Relaxed structures: I4/mmm In(101) on P63/mcm Sc5Ge3(10-10)

10 cells of In(101) on 2 of Sc5Ge3(10-10), with [10-1] along [0001]; the film is strained by +2.2% and −4.1% in the plane and +2.0% along its normal. The learned potential PET-MAD placed the film on the substrate, for up to three pairs of terminations. DFT then relaxed up to 6 Å on each side of the interface, with the rest of the substrate held and the rest of the film rigid, and the same atoms of each slab alone.

The interface (24 Ge, 50 In and 40 Sc atoms), relaxed in r2SCAN+rVV10:
114
Lattice="5.8889 0 0 0 15.8523 0 0 0 38.4" pbc="T T F"
Sc 4.408 2.246 6.685
Sc 1.474 5.685 6.69
Sc 4.408 10.172 6.685
Sc 1.474 13.611 6.69
Ge 1.47 2.982 6.787
Ge 4.42 4.944 6.793
Ge 1.47 10.909 6.787
Ge 4.42 12.87 6.793
Sc 1.47 0.973 8.421
Sc 4.415 6.955 8.421
Sc 1.47 8.899 8.421
Sc 4.415 14.881 8.421
Sc 0.001 3.963 9.036
Sc 2.945 3.964 9.036
Sc 0.001 11.889 9.036
Sc 2.945 11.89 9.036
Ge 4.42 1.541 9.346
Ge 4.42 9.467 9.346
Ge 1.476 6.386 9.351
Ge 1.476 14.312 9.351
Ge 1.475 2.403 10.9
Ge 4.419 5.523 10.903
Ge 1.475 10.329 10.9
Ge 4.419 13.45 10.903
Sc 0.002 0 11.287
Sc 2.946 0.001 11.289
Sc 0.002 7.926 11.287
Sc 2.946 7.927 11.289
Sc 4.417 3.008 11.913
Sc 1.472 4.918 11.913
Sc 4.417 10.935 11.913
Sc 1.472 12.844 11.913
Ge 4.417 0.846 13.566
Sc 1.472 2.054 13.566
Sc 4.417 5.872 13.566
Ge 1.472 7.08 13.566
Ge 4.417 8.772 13.566
Sc 1.472 9.98 13.566
Sc 4.417 13.799 13.566
Ge 1.472 15.006 13.566
Sc 4.399 3.015 15.218
Sc 1.454 4.913 15.219
Sc 4.434 10.941 15.228
Sc 1.489 12.838 15.227
Sc 2.942 7.931 15.838
Sc 5.887 15.849 15.838
Sc 2.945 0.005 15.854
Sc 0.001 7.921 15.854
Ge 1.426 2.401 16.28
Ge 4.37 5.526 16.28
Ge 1.507 10.326 16.282
Ge 4.452 13.454 16.282
Ge 4.433 1.557 17.634
Ge 1.489 6.371 17.635
Ge 4.401 9.471 17.655
Ge 1.457 14.309 17.655
Sc 2.868 3.931 18.144
Sc 5.813 3.997 18.143
Sc 0.068 11.863 18.155
Sc 3.012 11.917 18.154
Sc 1.414 0.948 18.76
Sc 4.357 6.98 18.76
Sc 1.521 8.857 18.752
Sc 4.466 14.924 18.752
In 3.992 1.845 20.352
In 1.047 6.084 20.352
In 4.833 9.799 20.376
In 1.889 13.982 20.375
In 1.719 11.005 20.817
In 4.664 12.776 20.817
In 1.2 3.087 20.851
In 4.144 4.842 20.852
In 2.959 7.939 21.466
In 0.017 15.845 21.465
In 4.234 3.157 23.523
In 1.288 4.772 23.523
In 1.353 1.68 23.687
In 4.293 6.249 23.687
In 4.488 9.616 23.682
In 1.565 11.017 23.733
In 4.512 12.766 23.734
In 1.547 14.168 23.68
In 4.16 0.061 23.797
In 1.21 7.867 23.795
In 2.583 0.012 26.418
In 5.528 1.597 26.418
In 2.583 3.182 26.418
In 5.528 4.768 26.418
In 2.583 6.353 26.418
In 5.528 7.938 26.418
In 2.583 9.523 26.418
In 5.528 11.108 26.418
In 2.583 12.694 26.418
In 5.528 14.279 26.418
In 3.756 1.576 29.104
In 0.812 3.161 29.104
In 3.756 4.746 29.104
In 0.812 6.331 29.104
In 3.756 7.917 29.104
In 0.812 9.502 29.104
In 3.756 11.087 29.104
In 0.812 12.672 29.104
In 3.756 14.258 29.104
In 0.812 15.843 29.104
In 2.023 1.574 31.84
In 4.968 3.159 31.84
In 2.023 4.744 31.84
In 4.968 6.329 31.84
In 2.023 7.915 31.84
In 4.968 9.5 31.84
In 2.023 11.085 31.84
In 4.968 12.67 31.84
In 2.023 14.256 31.84
In 4.968 15.841 31.84

The slab of P63/mcm Sc5Ge3(10-10) alone (24 Ge and 40 Sc atoms), relaxed in r2SCAN+rVV10:
64
Lattice="5.8889 0 0 0 15.8523 0 0 0 25.6" pbc="T T F"
Sc 4.408 2.246 6.844
Sc 1.474 5.685 6.849
Sc 4.408 10.172 6.844
Sc 1.474 13.611 6.849
Ge 1.47 2.982 6.946
Ge 1.47 10.909 6.946
Ge 4.42 4.944 6.951
Ge 4.42 12.87 6.951
Sc 1.47 0.973 8.58
Sc 4.415 6.955 8.58
Sc 1.47 8.899 8.58
Sc 4.415 14.881 8.58
Sc 0.001 3.963 9.195
Sc 2.945 3.964 9.195
Sc 0.001 11.889 9.195
Sc 2.945 11.89 9.195
Ge 4.42 1.541 9.504
Ge 1.476 6.386 9.51
Ge 4.42 9.467 9.504
Ge 1.476 14.312 9.51
Ge 1.475 2.403 11.059
Ge 4.419 5.523 11.062
Ge 1.475 10.329 11.059
Ge 4.419 13.45 11.062
Sc 0.002 0 11.446
Sc 2.946 0.001 11.448
Sc 0.002 7.926 11.446
Sc 2.946 7.927 11.448
Sc 4.417 3.008 12.072
Sc 1.472 4.918 12.072
Sc 4.417 10.935 12.072
Sc 1.472 12.844 12.072
Ge 4.417 0.846 13.725
Sc 1.472 2.054 13.725
Sc 4.417 5.872 13.725
Ge 1.472 7.08 13.725
Ge 4.417 8.772 13.725
Sc 1.472 9.98 13.725
Sc 4.417 13.799 13.725
Ge 1.472 15.006 13.725
Sc 4.417 2.983 15.404
Sc 1.473 4.944 15.404
Sc 4.417 10.909 15.404
Sc 1.473 12.87 15.404
Sc 0.001 0 16.051
Sc 2.945 0.001 16.052
Sc 0.001 7.926 16.051
Sc 2.945 7.928 16.052
Ge 1.472 2.424 16.381
Ge 4.417 5.503 16.381
Ge 1.472 10.35 16.381
Ge 4.417 13.429 16.381
Ge 4.419 1.521 18.119
Ge 1.475 6.405 18.119
Ge 4.419 9.448 18.119
Ge 1.475 14.331 18.119
Sc 0.001 3.965 18.257
Sc 2.946 3.961 18.256
Sc 0.001 11.891 18.257
Sc 2.946 11.887 18.256
Sc 1.473 1.089 18.77
Sc 4.417 6.837 18.77
Sc 1.473 9.015 18.77
Sc 4.417 14.763 18.77

The strained slab of I4/mmm In(101) alone (50 In atoms), relaxed in r2SCAN+rVV10:
50
Lattice="5.8889 0 0 0 15.8523 0 0 0 24" pbc="T T F"
In 0.174 0.041 6.559
In 3.118 1.622 6.554
In 0.172 3.211 6.557
In 3.117 4.792 6.557
In 0.175 6.381 6.556
In 3.123 7.962 6.56
In 0.186 9.551 6.558
In 3.137 11.132 6.559
In 0.192 12.722 6.561
In 3.127 14.304 6.559
In 4.348 0.017 9.337
In 1.399 1.608 9.335
In 4.339 3.187 9.335
In 1.394 4.777 9.336
In 4.342 6.356 9.335
In 1.401 7.947 9.338
In 4.353 9.527 9.338
In 1.414 11.117 9.338
In 4.358 12.699 9.337
In 1.41 14.29 9.339
In 2.593 0.026 11.999
In 5.538 1.611 11.999
In 2.593 3.196 11.999
In 5.538 4.781 11.999
In 2.593 6.367 11.999
In 5.538 7.952 11.999
In 2.593 9.537 11.999
In 5.538 11.122 11.999
In 2.593 12.707 11.999
In 5.538 14.293 11.999
In 0.822 0.004 14.685
In 3.766 1.589 14.685
In 0.822 3.175 14.685
In 3.766 4.76 14.685
In 0.822 6.345 14.685
In 3.766 7.93 14.685
In 0.822 9.516 14.685
In 3.766 11.101 14.685
In 0.822 12.686 14.685
In 3.766 14.271 14.685
In 4.978 0.002 17.421
In 2.033 1.587 17.421
In 4.978 3.173 17.421
In 2.033 4.758 17.421
In 4.978 6.343 17.421
In 2.033 7.928 17.421
In 4.978 9.514 17.421
In 2.033 11.099 17.421
In 4.978 12.684 17.421
In 2.033 14.269 17.421

The interface (24 Ge, 50 In and 40 Sc atoms), relaxed in r2SCAN+rVV10:
114
Lattice="5.8889 0 0 0 15.8523 0 0 0 38.4" pbc="T T F"
Sc 1.471 1.072 6.638
Sc 4.415 6.857 6.639
Sc 1.471 8.998 6.638
Sc 4.415 14.783 6.639
Sc 0.004 3.963 7.17
Sc 2.945 3.964 7.168
Sc 0.004 11.889 7.17
Sc 2.945 11.89 7.168
Ge 4.421 1.539 7.304
Ge 1.474 6.387 7.309
Ge 4.421 9.465 7.304
Ge 1.474 14.313 7.309
Ge 1.476 2.418 9.014
Ge 4.419 5.509 9.017
Ge 1.476 10.344 9.014
Ge 4.419 13.435 9.017
Sc 0 0.002 9.374
Sc 2.945 0.001 9.376
Sc 0 7.928 9.374
Sc 2.945 7.927 9.376
Sc 4.415 2.99 10.021
Sc 1.472 4.936 10.021
Sc 4.415 10.916 10.021
Sc 1.472 12.863 10.021
Ge 4.417 0.846 11.665
Sc 1.472 2.054 11.665
Sc 4.417 5.872 11.665
Ge 1.472 7.08 11.665
Ge 4.417 8.772 11.665
Sc 1.472 9.98 11.665
Sc 4.417 13.799 11.665
Ge 1.472 15.006 11.665
Sc 4.417 3.008 13.318
Sc 1.472 4.918 13.318
Sc 4.417 10.935 13.318
Sc 1.472 12.844 13.318
Sc 5.885 0.005 13.943
Sc 2.941 15.847 13.943
Sc 0.002 7.923 13.955
Sc 2.946 7.929 13.954
Ge 1.486 2.402 14.343
Ge 4.43 13.451 14.342
Ge 4.419 5.532 14.358
Ge 1.474 10.32 14.358
Ge 4.402 1.561 15.86
Ge 1.478 6.369 15.858
Ge 4.422 9.484 15.858
Ge 1.458 14.293 15.86
Sc 0.01 3.954 16.193
Sc 2.965 3.972 16.23
Sc 0.02 11.881 16.229
Sc 2.955 11.9 16.193
Sc 1.422 0.932 16.786
Sc 4.394 6.997 16.849
Sc 1.45 8.856 16.849
Sc 4.366 14.922 16.786
Ge 1.501 2.982 18.37
Ge 1.51 10.928 18.449
Ge 4.446 12.872 18.37
Ge 4.454 4.926 18.451
Sc 1.534 5.699 18.541
Sc 4.478 10.155 18.54
Sc 4.5 2.178 18.59
Sc 1.555 13.675 18.59
In 2.197 0.543 19.73
In 5.142 15.31 19.731
In 5.509 7.602 19.764
In 2.565 8.251 19.764
In 0.31 3.857 20.78
In 3.26 11.999 20.782
In 3.128 5.241 21.091
In 0.192 10.621 21.085
In 4.013 1.925 21.646
In 1.077 13.937 21.645
In 5.049 7.138 22.691
In 2.105 8.73 22.69
In 1.673 2.804 23.503
In 4.617 13.064 23.499
In 5.573 0.378 23.649
In 2.628 15.488 23.655
In 4.66 4.236 23.777
In 1.712 11.631 23.779
In 1.772 5.959 23.924
In 4.713 9.912 23.921
In 2.919 0.808 26.448
In 5.864 2.394 26.448
In 2.919 3.979 26.448
In 5.864 5.564 26.448
In 2.919 7.149 26.448
In 5.864 8.735 26.448
In 2.919 10.32 26.448
In 5.864 11.905 26.448
In 2.919 13.49 26.448
In 5.864 15.075 26.448
In 1.147 0.787 29.135
In 4.092 2.372 29.135
In 1.147 3.957 29.135
In 4.092 5.543 29.135
In 1.147 7.128 29.135
In 4.092 8.713 29.135
In 1.147 10.298 29.135
In 4.092 11.884 29.135
In 1.147 13.469 29.135
In 4.092 15.054 29.135
In 5.303 0.785 31.871
In 2.359 2.37 31.871
In 5.303 3.955 31.871
In 2.359 5.541 31.871
In 5.303 7.126 31.871
In 2.359 8.711 31.871
In 5.303 10.296 31.871
In 2.359 11.882 31.871
In 5.303 13.467 31.871
In 2.359 15.052 31.871

The slab of P63/mcm Sc5Ge3(10-10) alone (24 Ge and 40 Sc atoms), relaxed in r2SCAN+rVV10:
64
Lattice="5.8889 0 0 0 15.8523 0 0 0 25.6" pbc="T T F"
Sc 1.471 1.072 6.845
Sc 4.415 6.857 6.846
Sc 1.471 8.998 6.845
Sc 4.415 14.783 6.846
Sc 0.004 3.963 7.377
Sc 2.945 3.964 7.375
Sc 0.004 11.889 7.377
Sc 2.945 11.89 7.375
Ge 4.421 1.539 7.511
Ge 1.474 6.387 7.516
Ge 4.421 9.465 7.511
Ge 1.474 14.313 7.516
Ge 1.476 2.418 9.222
Ge 4.419 5.509 9.224
Ge 1.476 10.344 9.222
Ge 4.419 13.435 9.224
Sc 0 0.002 9.582
Sc 2.945 0.001 9.584
Sc 0 7.928 9.582
Sc 2.945 7.927 9.584
Sc 4.415 2.99 10.228
Sc 1.472 4.936 10.228
Sc 4.415 10.916 10.228
Sc 1.472 12.863 10.228
Ge 4.417 0.846 11.872
Sc 1.472 2.054 11.872
Sc 4.417 5.872 11.872
Ge 1.472 7.08 11.872
Ge 4.417 8.772 11.872
Sc 1.472 9.98 11.872
Sc 4.417 13.799 11.872
Ge 1.472 15.006 11.872
Sc 4.417 3.008 13.526
Sc 1.472 4.918 13.526
Sc 4.417 10.935 13.526
Sc 1.472 12.844 13.526
Sc 2.944 0 14.159
Sc 5.888 0 14.159
Sc 2.943 7.927 14.159
Sc 5.888 7.925 14.159
Ge 1.471 2.415 14.544
Ge 4.414 5.511 14.544
Ge 1.47 10.341 14.544
Ge 4.414 13.437 14.544
Ge 4.416 1.533 16.146
Ge 1.471 6.393 16.147
Ge 4.416 9.459 16.146
Ge 1.471 14.319 16.147
Sc 2.943 3.962 16.424
Sc 5.888 3.964 16.423
Sc 2.943 11.888 16.424
Sc 5.888 11.89 16.424
Sc 1.472 1.004 16.964
Sc 4.417 6.922 16.963
Sc 1.472 8.93 16.964
Sc 4.417 14.848 16.964
Ge 1.471 2.946 18.679
Ge 4.416 4.98 18.68
Ge 1.471 10.873 18.679
Ge 4.415 12.906 18.68
Sc 4.417 2.33 18.793
Sc 1.471 5.595 18.795
Sc 4.417 10.256 18.793
Sc 1.472 13.522 18.795

The interface (24 Ge, 50 In and 40 Sc atoms), relaxed in r2SCAN+rVV10:
114
Lattice="5.8889 0 0 0 15.8523 0 0 0 38.4" pbc="T T F"
Ge 1.477 2.271 6.583
Ge 4.425 5.652 6.584
Ge 1.477 10.198 6.583
Ge 4.425 13.578 6.584
Sc -0.001 0.003 7.023
Sc -0.001 7.929 7.023
Sc 2.945 7.922 7.022
Sc 2.945 15.848 7.022
Sc 4.407 3.044 7.436
Sc 1.461 4.881 7.429
Sc 4.407 10.97 7.436
Sc 1.461 12.807 7.429
Ge 4.414 0.907 9.25
Sc 1.468 2.044 9.249
Ge 1.469 7.018 9.248
Ge 4.414 8.834 9.25
Sc 1.468 9.97 9.249
Ge 1.469 14.944 9.248
Sc 4.416 5.883 9.251
Sc 4.416 13.809 9.251
Sc 4.412 3.022 10.902
Sc 1.472 4.904 10.902
Sc 4.412 10.948 10.902
Sc 1.472 12.83 10.902
Sc 0 0 11.517
Sc 2.945 0 11.517
Sc 0 7.926 11.517
Sc 2.945 7.926 11.517
Ge 1.472 2.405 11.929
Ge 4.417 5.522 11.929
Ge 1.472 10.331 11.929
Ge 4.417 13.448 11.929
Ge 4.417 1.559 13.394
Ge 1.472 6.368 13.394
Ge 4.417 9.485 13.394
Ge 1.472 14.294 13.394
Sc 0 3.963 13.805
Sc 2.945 3.963 13.805
Sc 0 11.889 13.805
Sc 2.945 11.889 13.805
Sc 1.476 0.951 14.43
Sc 4.418 6.976 14.445
Sc 1.47 8.89 14.441
Sc 4.411 14.888 14.421
Sc 4.438 1.915 16.05
Ge 1.463 3.109 16.062
Ge 4.454 4.837 16.084
Sc 1.467 6.027 16.082
Sc 4.414 9.835 16.098
Ge 1.459 11.032 16.109
Ge 4.408 12.732 16.082
Sc 1.465 13.932 16.071
Sc 4.417 14.904 17.721
Sc 1.512 0.995 17.788
Sc 4.417 6.905 17.94
Sc 1.466 8.904 17.863
Sc 2.965 3.942 18.27
Sc 0.029 3.918 18.38
Sc 2.925 11.926 18.393
Sc 5.86 11.951 18.418
Ge 4.426 1.615 18.664
Ge 1.495 6.274 18.689
Ge 4.405 9.543 18.708
Ge 1.471 14.315 18.674
In 0.092 0.301 20.613
In 1.492 10.297 20.576
In 4.09 13.93 20.554
In 2.576 1.887 20.679
In 4.349 5.093 20.73
In 1.362 4.506 21.131
In 4.572 8.044 21.112
In 1.643 7.49 21.162
In 4.439 11.074 21.184
In 1.282 13.189 21.242
In 3.058 14.532 23.516
In 3.208 1.777 23.564
In 0.1 9.713 23.602
In 0.177 0.19 23.683
In 3.327 4.941 23.721
In 0.317 3.292 23.801
In 0.307 6.495 23.81
In 2.879 11.303 23.768
In 3.177 8.151 23.95
In 5.831 12.92 23.867
In 4.517 0.251 26.561
In 1.573 1.836 26.561
In 4.517 3.421 26.561
In 1.573 5.006 26.561
In 4.517 6.591 26.561
In 1.573 8.177 26.561
In 4.517 9.762 26.561
In 1.573 11.347 26.561
In 4.517 12.932 26.561
In 1.573 14.518 26.561
In 2.746 0.229 29.247
In 5.69 1.814 29.247
In 2.746 3.4 29.247
In 5.69 4.985 29.247
In 2.746 6.57 29.247
In 5.69 8.155 29.247
In 2.746 9.741 29.247
In 5.69 11.326 29.247
In 2.746 12.911 29.247
In 5.69 14.496 29.247
In 1.013 0.227 31.983
In 3.957 1.812 31.983
In 1.013 3.398 31.983
In 3.957 4.983 31.983
In 1.013 6.568 31.983
In 3.957 8.153 31.983
In 1.013 9.739 31.983
In 3.957 11.324 31.983
In 1.013 12.909 31.983
In 3.957 14.494 31.983

The slab of P63/mcm Sc5Ge3(10-10) alone (24 Ge and 40 Sc atoms), relaxed in r2SCAN+rVV10:
64
Lattice="5.8889 0 0 0 15.8523 0 0 0 25.6" pbc="T T F"
Ge 1.477 2.271 6.717
Ge 4.425 5.652 6.719
Ge 1.477 10.198 6.717
Ge 4.425 13.578 6.719
Sc -0.001 0.003 7.158
Sc -0.001 7.929 7.158
Sc 2.945 7.922 7.157
Sc 2.945 15.848 7.157
Sc 4.407 3.044 7.57
Sc 1.461 4.881 7.563
Sc 4.407 10.97 7.57
Sc 1.461 12.807 7.563
Ge 4.414 0.907 9.384
Sc 1.468 2.044 9.383
Sc 4.416 5.883 9.385
Ge 1.469 7.018 9.383
Ge 4.414 8.834 9.384
Sc 1.468 9.97 9.383
Sc 4.416 13.809 9.385
Ge 1.469 14.944 9.383
Sc 4.412 3.022 11.037
Sc 1.472 4.904 11.037
Sc 4.412 10.948 11.037
Sc 1.472 12.83 11.037
Sc 0 0 11.652
Sc 2.945 0 11.652
Sc 0 7.926 11.652
Sc 2.945 7.926 11.652
Ge 1.472 2.405 12.063
Ge 4.417 5.522 12.063
Ge 1.472 10.331 12.063
Ge 4.417 13.448 12.063
Ge 4.417 1.559 13.528
Ge 1.472 6.368 13.528
Ge 4.417 9.485 13.528
Ge 1.472 14.294 13.528
Sc 0 3.963 13.94
Sc 2.945 3.963 13.94
Sc 0 11.889 13.94
Sc 2.945 11.889 13.94
Sc 1.472 0.962 14.57
Sc 4.416 6.964 14.57
Sc 1.472 8.888 14.57
Sc 4.416 14.89 14.57
Sc 4.416 1.89 16.225
Ge 1.472 3.08 16.204
Ge 4.417 4.846 16.204
Sc 1.471 6.036 16.225
Sc 4.416 9.816 16.225
Ge 1.472 11.006 16.204
Ge 4.417 12.772 16.204
Sc 1.471 13.962 16.225
Sc 1.473 0.933 18.014
Sc 4.416 6.994 18.013
Sc 1.473 8.859 18.014
Sc 4.416 14.92 18.013
Sc 2.944 3.964 18.426
Sc 5.888 3.963 18.428
Sc 2.944 11.891 18.426
Sc 5.888 11.889 18.428
Ge 4.415 1.697 18.896
Ge 1.472 6.231 18.896
Ge 4.415 9.623 18.896
Ge 1.472 14.157 18.896
